Relaxed structures: Fm-3m Pd(110) on Ibam Ba2ZnAs2(110)

9 cells of Pd(110) on 2 of Ba2ZnAs2(110), with [1-10] along [1-11]; the film is strained by +3.1% and −0.9% in the plane and −1.0% along its normal. The learned potential PET-MAD placed the film on the substrate, for up to three pairs of terminations. DFT then relaxed up to 6 Å on each side of the interface, with the rest of the substrate held and the rest of the film rigid, and the same atoms of each slab alone.

The interface (As32Ba32Pd81Zn16), relaxed in r2SCAN+rVV10:
161
Lattice="3.2715 7.5479 0 -9.8144 7.5479 0 0 0 50.4" pbc="T T F"
Ba -0.005 1.226 7.625
Ba -3.276 8.774 7.625
As -6.545 8.777 8.295
As -0.002 8.777 8.295
Ba -3.274 4.401 9.165
Ba -6.545 11.948 9.165
As -0.004 3.68 9.6
As -3.275 11.228 9.6
Zn -1.694 1.82 10.22
Zn -8.126 9.367 10.215
Zn -4.965 9.368 10.22
Zn -1.583 9.367 10.215
As -3.272 7.455 10.68
As -6.544 15.003 10.68
Ba -6.545 6.683 11.051
Ba -0.003 6.683 11.051
As -3.274 2.52 12.067
As -6.545 10.068 12.067
Ba 0 2.568 12.866
Ba -3.272 10.116 12.866
Ba -3.272 5.565 13.554
Ba -6.543 13.113 13.554
As -6.543 5.617 14.38
As 0 5.617 14.38
Ba -6.543 8.892 15.257
Ba 0 8.892 15.257
As 0 0.643 15.698
As -3.271 8.191 15.698
Zn -4.907 6.272 16.272
Zn -1.636 6.272 16.272
Zn 1.636 6.272 16.272
Zn -4.907 13.82 16.272
As -3.272 4.354 16.846
As -6.543 11.902 16.846
Ba 0 3.653 17.287
Ba -3.271 11.201 17.287
As -6.543 6.928 18.164
As 0 6.928 18.164
Ba -3.272 6.98 18.99
Ba -6.543 14.528 18.99
Ba -6.543 9.977 19.678
Ba 0 9.977 19.678
As 0 2.481 20.505
As -3.272 10.029 20.505
Ba -6.543 5.755 21.382
Ba 0 5.755 21.382
As -3.272 5.054 21.822
As -6.543 12.602 21.822
Zn -1.636 3.136 22.396
Zn -8.179 10.684 22.396
Zn -4.907 10.684 22.396
Zn -1.636 10.684 22.396
As -6.543 8.766 22.971
As 0 8.766 22.971
Ba 0 0.517 23.411
Ba -3.271 8.065 23.411
As 0 3.792 24.288
As -3.271 11.339 24.288
Ba -3.272 3.844 25.115
Ba -6.543 11.392 25.115
Ba -6.543 6.84 25.802
Ba 0 6.84 25.802
As -3.192 6.918 26.735
As -6.541 14.371 26.726
Ba 0.064 2.72 27.549
Ba -3.258 10.293 27.605
As -0.072 9.315 27.739
As -6.483 9.506 27.806
Zn -8.144 7.651 28.492
Zn -4.865 7.656 28.516
Zn 1.546 7.506 28.585
Zn -1.609 7.549 28.79
Ba -3.073 4.685 29.164
As -6.435 5.861 29.394
As 0.057 5.588 29.93
Ba -6.294 12.59 29.953
As -0.104 1.016 30.12
Pd -2.491 11.391 30.707
As -3.371 9.014 30.834
Pd -4.523 6.766 30.851
Pd -0.315 3.274 31.127
Ba -6.83 8.925 31.119
Ba -0.035 9.184 31.143
Pd -1.768 6.764 31.294
Pd 1.386 5.291 32.044
Pd -3.241 4.5 32.099
Pd -6.896 5.941 32.075
Pd -4.709 10.876 32.128
Pd 2.711 7.7 32.25
Pd -3.227 8.801 33.22
Pd -0.892 4.841 33.36
Pd 0.223 7.306 33.434
Pd -7.101 10.68 33.399
Pd -2.266 11.389 33.427
Pd -5.942 13.08 33.375
Pd -1.814 2.324 33.472
Pd -4.499 6.447 33.484
Pd -8.096 8.039 33.549
Pd -2.109 6.848 34.735
Pd -5.723 8.54 34.692
Pd -0.978 9.363 34.721
Pd 0.467 2.661 34.752
Pd -3.198 4.335 34.813
Pd 1.512 5.19 34.764
Pd -6.821 5.97 34.783
Pd 2.597 7.685 34.846
Pd -4.641 11.012 34.779
Pd -3.363 8.935 36.048
Pd -0.822 4.751 36.114
Pd 0.23 7.282 36.143
Pd -7.005 10.613 36.122
Pd -2.279 11.447 36.13
Pd -5.919 13.129 36.128
Pd -1.922 2.247 36.158
Pd -4.472 6.436 36.152
Pd -8.078 8.101 36.182
Pd 0.443 2.656 37.499
Pd -3.192 4.333 37.499
Pd 1.533 5.172 37.499
Pd -6.827 6.011 37.499
Pd -2.101 6.849 37.499
Pd 2.624 7.688 37.499
Pd -5.737 8.526 37.499
Pd -1.011 9.365 37.499
Pd -4.646 11.042 37.499
Pd -1.918 2.236 38.827
Pd -0.828 4.752 38.827
Pd -4.463 6.43 38.827
Pd 0.263 7.268 38.827
Pd -8.098 8.107 38.827
Pd -3.372 8.946 38.827
Pd -7.007 10.623 38.827
Pd -2.282 11.462 38.827
Pd -5.917 13.139 38.827
Pd 0.447 2.66 40.177
Pd -3.188 4.337 40.177
Pd 1.537 5.176 40.177
Pd -6.824 6.014 40.177
Pd -2.098 6.853 40.177
Pd 2.627 7.692 40.177
Pd -5.733 8.53 40.177
Pd -1.007 9.369 40.177
Pd -4.643 11.046 40.177
Pd -1.915 2.237 41.581
Pd -0.825 4.753 41.581
Pd -4.46 6.43 41.581
Pd 0.266 7.269 41.581
Pd -8.095 8.107 41.581
Pd -3.369 8.946 41.581
Pd -7.004 10.623 41.581
Pd -2.279 11.462 41.581
Pd -5.914 13.139 41.581
Pd 0.449 2.654 42.816
Pd -3.186 4.331 42.816
Pd 1.539 5.17 42.816
Pd -6.821 6.008 42.816
Pd -2.096 6.847 42.816
Pd 2.63 7.686 42.816
Pd -5.731 8.524 42.816
Pd -1.005 9.363 42.816
Pd -4.64 11.04 42.816

The strained slab of Fm-3m Pd(110) alone (Pd81), relaxed in r2SCAN+rVV10:
81
Lattice="3.2715 7.5479 0 -9.8144 7.5479 0 0 0 24" pbc="T T F"
Pd 0.465 2.683 6.694
Pd -3.17 4.362 6.695
Pd 1.556 5.199 6.695
Pd -6.804 6.039 6.694
Pd -2.079 6.878 6.695
Pd 2.646 7.715 6.694
Pd -5.714 8.554 6.694
Pd -0.988 9.394 6.695
Pd -4.624 11.071 6.694
Pd -1.898 2.263 7.902
Pd -0.808 4.779 7.901
Pd -4.443 6.457 7.902
Pd 0.283 7.295 7.902
Pd -8.078 8.133 7.901
Pd -3.352 8.973 7.901
Pd -6.987 10.649 7.902
Pd -2.262 11.489 7.902
Pd -5.897 13.165 7.902
Pd 0.462 2.679 9.322
Pd -3.173 4.356 9.323
Pd 1.553 5.195 9.323
Pd -6.808 6.034 9.322
Pd -2.083 6.873 9.323
Pd 2.643 7.711 9.323
Pd -5.718 8.55 9.322
Pd -0.992 9.389 9.322
Pd -4.627 11.066 9.322
Pd -1.902 2.257 10.655
Pd -0.812 4.773 10.655
Pd -4.447 6.451 10.655
Pd 0.279 7.289 10.655
Pd -8.082 8.128 10.655
Pd -3.356 8.967 10.655
Pd -6.991 10.644 10.655
Pd -2.266 11.483 10.655
Pd -5.901 13.16 10.655
Pd 0.46 2.676 12.011
Pd -3.175 4.353 12.011
Pd 1.55 5.192 12.011
Pd -6.81 6.031 12.011
Pd -2.084 6.869 12.011
Pd 2.641 7.708 12.011
Pd -5.72 8.546 12.011
Pd -0.994 9.385 12.011
Pd -4.629 11.062 12.011
Pd -1.901 2.256 13.338
Pd -0.811 4.772 13.338
Pd -4.446 6.45 13.338
Pd 0.28 7.288 13.338
Pd -8.081 8.127 13.338
Pd -3.355 8.966 13.338
Pd -6.99 10.643 13.338
Pd -2.265 11.482 13.338
Pd -5.9 13.159 13.338
Pd 0.464 2.68 14.688
Pd -3.172 4.357 14.688
Pd 1.554 5.196 14.688
Pd -6.806 6.034 14.688
Pd -2.081 6.873 14.688
Pd 2.644 7.712 14.688
Pd -5.716 8.55 14.688
Pd -0.991 9.389 14.688
Pd -4.625 11.066 14.688
Pd -1.898 2.257 16.092
Pd -0.808 4.773 16.092
Pd -4.443 6.45 16.092
Pd 0.283 7.289 16.092
Pd -8.078 8.128 16.092
Pd -3.352 8.966 16.092
Pd -6.987 10.644 16.092
Pd -2.262 11.482 16.092
Pd -5.897 13.16 16.092
Pd 0.466 2.674 17.327
Pd -3.169 4.351 17.327
Pd 1.556 5.19 17.327
Pd -6.804 6.029 17.327
Pd -2.079 6.867 17.327
Pd 2.647 7.706 17.327
Pd -5.714 8.544 17.327
Pd -0.988 9.383 17.327
Pd -4.623 11.06 17.327
